Relaxed crystal structures

K2AuSb (Cmcm), relaxed in HSEsol:
{"group": "Cmcm", "cell": {"a": 10.438, "b": 7.814, "c": 6.492}, "sites": [["K", "8g", 0.1701, 0.3347, 0.25], ["Au", "4a", 0, 0, 0], ["Sb", "4c", 0, 0.7343, 0.25]]}

Na2AuSb (Cmcm), relaxed in HSEsol:
{"group": "Cmcm", "cell": {"a": 9.253, "b": 7.493, "c": 5.852}, "sites": [["Na", "8g", 0.1781, 0.3377, 0.25], ["Au", "4a", 0, 0, 0], ["Sb", "4c", 0, 0.7051, 0.25]]}

Na2AuAs (Cmcm), relaxed in HSEsol:
{"group": "Cmcm", "cell": {"a": 8.798, "b": 7.054, "c": 5.712}, "sites": [["Na", "8g", 0.1791, 0.3479, 0.25], ["Au", "4a", 0, 0, 0], ["As", "4c", 0, 0.7113, 0.25]]}

Li2AuSb (F-43m), relaxed in HSEsol:
{"group": "F-43m", "cell": {"a": 6.483}, "sites": [["Li", "4b", 0.5, 0.5, 0.5], ["Li", "4d", 0.75, 0.75, 0.75], ["Au", "4c", 0.25, 0.25, 0.25], ["Sb", "4a", 0, 0, 0]]}

Li2AuAs (Cmcm), relaxed in HSEsol:
{"group": "Cmcm", "cell": {"a": 7.685, "b": 6.47, "c": 5.531}, "sites": [["Li", "8g", 0.1842, 0.3391, 0.25], ["Au", "4a", 0, 0, 0], ["As", "4c", 0, 0.6812, 0.25]]}

Li2AuP (Cmcm), relaxed in HSEsol:
{"group": "Cmcm", "cell": {"a": 7.543, "b": 6.201, "c": 5.568}, "sites": [["Li", "8g", 0.1842, 0.3469, 0.25], ["Au", "4a", 0, 0, 0], ["P", "4c", 0, 0.6894, 0.25]]}

Li2AuP (P63/mmc), relaxed in HSEsol:
{"group": "P6_3/mmc", "cell": {"a": 4.227, "c": 7.691}, "sites": [["Li", "4f", "1/3", "2/3", 0.5823], ["Au", "2b", 0, 0, 0.25], ["P", "2c", "1/3", "2/3", 0.25]]}

Li2AuAs (C2/c), relaxed in HSEsol:
{"group": "C2/c", "cell": {"a": 8.288, "b": 5.359, "c": 7.139, "beta": 110.94}, "sites": [["Li", "8f", 0.2073, 0.4464, 0.1142], ["Au", "4a", 0, 0, 0], ["As", "4e", 0, 0.685, 0.25]]}

Li2AuSb (C2/c), relaxed in HSEsol:
{"group": "C2/c", "cell": {"a": 8.922, "b": 4.351, "c": 8.232, "beta": 117.93}, "sites": [["Li", "8f", 0.2507, 0.5324, 0.1257], ["Au", "4a", 0, 0, 0], ["Sb", "4e", 0, 0.5778, 0.25]]}

Li2AuP (C2/c), relaxed in HSEsol:
{"group": "C2/c", "cell": {"a": 7.882, "b": 5.651, "c": 6.642, "beta": 107.63}, "sites": [["Li", "8f", 0.1934, 0.4209, 0.1271], ["Au", "4a", 0, 0, 0], ["P", "4e", 0, 0.7052, 0.25]]}
